Relaxed crystal structures

Ag2ZnAlF7 (Imma), relaxed in r2SCAN+rVV10:
{"group": "Imma", "cell": {"a": 7.173, "b": 10.083, "c": 7.563}, "sites": [["Ag", "4a", 0, 0, 0], ["Ag", "4c", 0.25, 0.25, 0.25], ["Zn", "4d", 0.25, 0.25, 0.75], ["Al", "4b", 0, 0, 0.5], ["F", "4e", 0, 0.25, 0.867], ["F", "8h", 0, 0.0867, 0.2884], ["F", "16j", 0.1805, 0.1107, 0.5712]]}

NaZnF3 (Pnma), relaxed in r2SCAN+rVV10:
{"group": "Pnma", "cell": {"a": 5.571, "b": 7.671, "c": 5.325}, "sites": [["Na", "4c", 0.0649, 0.25, 0.4802], ["Zn", "4a", 0, 0, 0], ["F", "4c", 0.4588, 0.25, 0.6129], ["F", "8d", 0.1983, 0.5586, 0.6932]]}

ZnHfF6 (R-3), relaxed in r2SCAN+rVV10:
{"group": "R-3", "cell": {"a": 5.104, "c": 14.123}, "sites": [["Zn", "3a", 0, 0, 0], ["Hf", "3b", 0, 0, 0.5], ["F", "18f", 0, 0.3648, 0.2492]]}

ZnHfF6 (Fm-3m), relaxed in r2SCAN+rVV10:
{"group": "Fm-3m", "cell": {"a": 8.008}, "sites": [["Zn", "4a", 0, 0, 0], ["Hf", "4b", 0.5, 0.5, 0.5], ["F", "24e", 0.2509, 0, 0]]}

K2ZnF4 (I4/mmm), relaxed in r2SCAN+rVV10:
{"group": "I4/mmm", "cell": {"a": 4.026, "c": 12.969}, "sites": [["K", "4e", 0, 0, 0.3547], ["Zn", "2a", 0, 0, 0], ["F", "4c", 0, 0.5, 0], ["F", "4e", 0, 0, 0.1557]]}

K2MgZnF6 (P4/mmm), relaxed in r2SCAN+rVV10:
{"group": "P4/mmm", "cell": {"a": 5.648, "c": 3.994}, "sites": [["K", "2e", 0, 0.5, 0.5], ["Mg", "1a", 0, 0, 0], ["Zn", "1c", 0.5, 0.5, 0], ["F", "1b", 0, 0, 0.5], ["F", "1d", 0.5, 0.5, 0.5], ["F", "4j", 0.2464, 0.2464, 0]]}

K2MgZnF6 (Fm-3m), relaxed in r2SCAN+rVV10:
{"group": "Fm-3m", "cell": {"a": 7.986}, "sites": [["K", "8c", 0.25, 0.25, 0.25], ["Mg", "4a", 0, 0, 0], ["Zn", "4b", 0.5, 0.5, 0.5], ["F", "24e", 0.2467, 0, 0]]}
